Relaxed crystal structures

TiGeTe4 (Cmc21), relaxed in rev-vdW-DF2:
{"group": "Cmc2_1", "cell": {"a": 3.9, "b": 15.863, "c": 10.858}, "sites": [["Ti", "4a", 0, 0.1522, 0], ["Ge", "4a", 0, 0.2697, 0.1818], ["Te", "4a", 0, 0.1174, 0.7284], ["Te", "4a", 0, 0.2253, 0.4258], ["Te", "4a", 0, 0.3958, 0.6878], ["Te", "4a", 0, 0.4789, 0.4656]]}

ZrSnTe4 (Cmc21), relaxed in rev-vdW-DF2:
{"group": "Cmc2_1", "cell": {"a": 4.061, "b": 16.304, "c": 11.467}, "sites": [["Zr", "4a", 0, 0.1481, 0], ["Sn", "4a", 0, 0.2756, 0.1889], ["Te", "4a", 0, 0.1068, 0.7379], ["Te", "4a", 0, 0.225, 0.4325], ["Te", "4a", 0, 0.4007, 0.6829], ["Te", "4a", 0, 0.4851, 0.4725]]}

HfSnTe4 (Cmc21), relaxed in rev-vdW-DF2:
{"group": "Cmc2_1", "cell": {"a": 4.052, "b": 16.258, "c": 11.451}, "sites": [["Hf", "4a", 0, 0.1479, 0], ["Sn", "4a", 0, 0.2762, 0.1872], ["Te", "4a", 0, 0.1064, 0.7402], ["Te", "4a", 0, 0.227, 0.4326], ["Te", "4a", 0, 0.3996, 0.6838], ["Te", "4a", 0, 0.4848, 0.4733]]}

HfSiTe4 (Cmc21), relaxed in rev-vdW-DF2:
{"group": "Cmc2_1", "cell": {"a": 3.961, "b": 15.909, "c": 10.904}, "sites": [["Hf", "4a", 0, 0.1532, 0], ["Si", "4a", 0, 0.2692, 0.1885], ["Te", "4a", 0, 0.1229, 0.7226], ["Te", "4a", 0, 0.22, 0.4203], ["Te", "4a", 0, 0.3977, 0.6903], ["Te", "4a", 0, 0.4827, 0.4668]]}
